Relaxed surfaces of Sb2Ag4Li5Ge (P3m1)

Miller indices refer to the conventional cell with roughly a = 4.6 Å, c = 11.2 Å. A slab's termination, or an adsorbate's site, needn't be the most stable one. Unless it was free, the lattice is the bulk crystal's, which may come from another functional.

A (0001) slab (4 Ag, 1 Ge, 5 Li and 2 Sb atoms), relaxed in r2SCAN with the first 5 atoms held:
12
Lattice="4.6013 0 0 -2.3007 3.9849 0 0 0 24.9247" pbc="T T F"
Li 2.301 1.328 10.911
Ag 0 2.657 11.771
Sb 0 0 12.889
Li 2.301 1.328 13.811
Li 0 2.657 14.722
Li 0 0 7.35
Ag 2.301 1.328 8.36
Ge 0 2.657 8.733
Ag 0 0 10.031
Ag 0 0 15.819
Sb 2.301 1.328 16.652
Li 0 2.657 17.584

A (0001) slab (4 Ag, 1 Ge, 5 Li and 2 Sb atoms), relaxed in r2SCAN with the first 5 atoms held:
12
Lattice="4.6013 0 0 -2.3007 3.9849 0 0 0 24.8632" pbc="T T F"
Li 0 2.657 10.202
Li 0 0 11.052
Ag 2.301 1.328 12.05
Ge 0 2.657 12.912
Ag 0 0 13.706
Li 0 2.657 7.411
Ag 0 0 8.312
Sb 2.301 1.328 8.861
Li 2.301 1.328 14.808
Ag 0 2.657 15.656
Sb 0 0 16.667
Li 2.301 1.328 17.606

A (10-11) slab (12 Ag, 3 Ge, 15 Li and 6 Sb atoms), relaxed in r2SCAN with the first 12 atoms held:
36
Lattice="4.6013 0 0 2.3007 12.052 0 0 0 24.8045" pbc="T T F"
Ag 2.301 6.579 10.961
Li 4.601 10.753 11.015
Li 4.601 2.833 11.056
Sb 2.301 1.445 11.977
Ge 4.601 5.39 11.952
Sb 2.301 9.443 11.964
Ag 4.601 7.948 12.848
Ag 4.601 0.073 12.903
Ag 2.301 4.137 12.92
Li 4.601 2.757 13.844
Li 2.301 6.698 13.817
Li 4.601 10.734 13.824
Li 4.603 0.104 7.102
Li 2.301 4.225 7.216
Ag 4.603 7.972 7.687
Sb 4.604 10.82 8.11
Sb 4.603 2.783 8.163
Ge 2.303 6.722 8.304
Ag 2.304 9.368 8.799
Ag 2.302 1.456 9.069
Ag 4.603 5.44 9.051
Li 4.602 0.033 9.912
Li 2.301 4.073 10.006
Li 4.604 8.03 10.217
Ag 4.603 5.332 14.587
Li 2.298 1.578 14.791
Li 2.297 9.48 14.791
Ge 2.29 4.249 16.01
Sb 4.595 0.294 16.056
Sb 4.594 8.292 16.183
Ag 4.592 3.03 16.428
Ag 2.293 6.792 16.448
Ag 4.595 10.994 16.541
Li 2.291 1.81 17.445
Li 4.591 5.552 17.35
Li 2.294 9.581 17.488

A (11-20) slab (20 Ag, 5 Ge, 25 Li and 10 Sb atoms), relaxed in r2SCAN with the first 12 atoms held:
60
Lattice="7.9697 0 0 0 11.3742 0 0 0 23.6026" pbc="T T F"
Sb 0 0.027 11.801
Li 5.313 0.95 11.801
Li 2.657 1.861 11.801
Ag 0 2.869 11.801
Sb 5.313 3.858 11.801
Li 2.657 4.863 11.801
Li 0 5.713 11.801
Ag 5.313 6.711 11.801
Ge 2.657 7.573 11.801
Ag 0 8.368 11.801
Li 5.313 9.424 11.801
Ag 2.657 10.284 11.801
Sb 7.886 0.123 6.929
Sb 5.266 4.019 6.917
Li 5.413 1.256 7.075
Li 2.771 5.14 7.127
Li 2.433 1.927 7.296
Li 7.714 5.843 7.262
Ge 2.625 7.759 7.264
Li 5.188 9.518 7.328
Ag 7.692 2.866 7.473
Ag 5.062 6.713 7.545
Ag 2.395 10.351 7.459
Ag 0.059 8.678 7.56
Ag 4.024 3.113 9.344
Sb 3.96 0.23 9.408
Li 1.124 0.972 9.42
Sb 1.299 3.966 9.436
Li 6.466 4.889 9.445
Ag 1.238 6.821 9.437
Ag 6.639 10.509 9.431
Ge 6.518 7.71 9.536
Li 6.479 1.932 9.619
Ag 3.851 8.549 9.57
Li 3.803 5.853 9.674
Li 1.252 9.515 9.742
Li 3.803 5.853 13.929
Li 1.252 9.515 13.861
Li 6.479 1.932 13.984
Ag 3.851 8.549 14.033
Ge 6.518 7.71 14.067
Sb 3.96 0.23 14.195
Li 1.124 0.972 14.182
Sb 1.299 3.966 14.166
Li 6.466 4.889 14.158
Ag 1.238 6.821 14.165
Ag 6.639 10.509 14.172
Ag 4.024 3.113 14.258
Ag 0.059 8.678 16.043
Ag 7.692 2.866 16.129
Ag 5.062 6.713 16.058
Ag 2.395 10.351 16.144
Li 2.433 1.927 16.306
Li 7.714 5.843 16.341
Ge 2.625 7.759 16.338
Li 5.188 9.518 16.275
Li 5.413 1.256 16.527
Li 2.771 5.14 16.475
Sb 7.886 0.123 16.673
Sb 5.266 4.019 16.685

A (10-14) slab (20 Ag, 5 Ge, 25 Li and 10 Sb atoms), relaxed in r2SCAN with the first 12 atoms held:
60
Lattice="4.6013 0 0 0 19.5816 0 0 0 23.8924" pbc="T T F"
Ag 0 1.648 11.846
Ag 0 17.955 11.829
Li 2.301 0.068 11.918
Li 2.301 6.607 11.934
Sb 2.301 3.379 11.984
Li 0 4.996 11.964
Ag 0 8.273 11.983
Sb 2.301 9.929 12.016
Li 2.301 13.169 11.983
Ag 0 14.83 12.024
Ge 2.301 16.412 11.954
Li 0 11.594 12.063
Ge 2.301 3.067 7.131
Sb 2.301 9.908 7.115
Sb 2.301 16.49 7.2
Li 0 11.331 7.28
Li 2.301 0.105 7.402
Li 2.301 6.673 7.378
Li 0 17.936 7.399
Ag 0 4.519 7.525
Li 2.301 13.381 7.512
Ag 0 1.735 7.599
Ag 0 15.047 7.613
Ag 0 8.512 7.681
Ag 2.301 4.748 9.355
Ge 0 0.024 9.62
Ag 2.301 1.664 9.562
Sb 0 6.56 9.63
Li 2.301 8.388 9.56
Ag 2.301 11.439 9.555
Sb 0 13.146 9.631
Li 2.301 14.992 9.712
Ag 2.301 18.008 9.685
Li 0 3.254 9.826
Li 0 10.041 9.828
Li 0 16.498 9.758
Li 0 3.386 14.118
Li 0 10.047 14.109
Li 0 16.451 14.126
Ge 0 13.149 14.204
Ag 2.301 14.801 14.207
Li 2.301 1.826 14.346
Ag 2.301 11.635 14.321
Ag 2.301 17.85 14.267
Sb 0 0.014 14.353
Ag 2.301 4.928 14.431
Li 2.301 8.438 14.36
Sb 0 6.67 14.464
Ag 0 14.793 16.226
Ag 0 1.925 16.341
Ag 0 11.543 16.327
Li 2.301 0.123 16.414
Ag 0 8.737 16.385
Li 2.301 6.92 16.522
Ge 2.301 10.111 16.586
Li 0 4.756 16.653
Li 2.301 13.214 16.691
Li 0 17.721 16.651
Sb 2.301 3.322 16.836
Sb 2.301 16.29 16.79
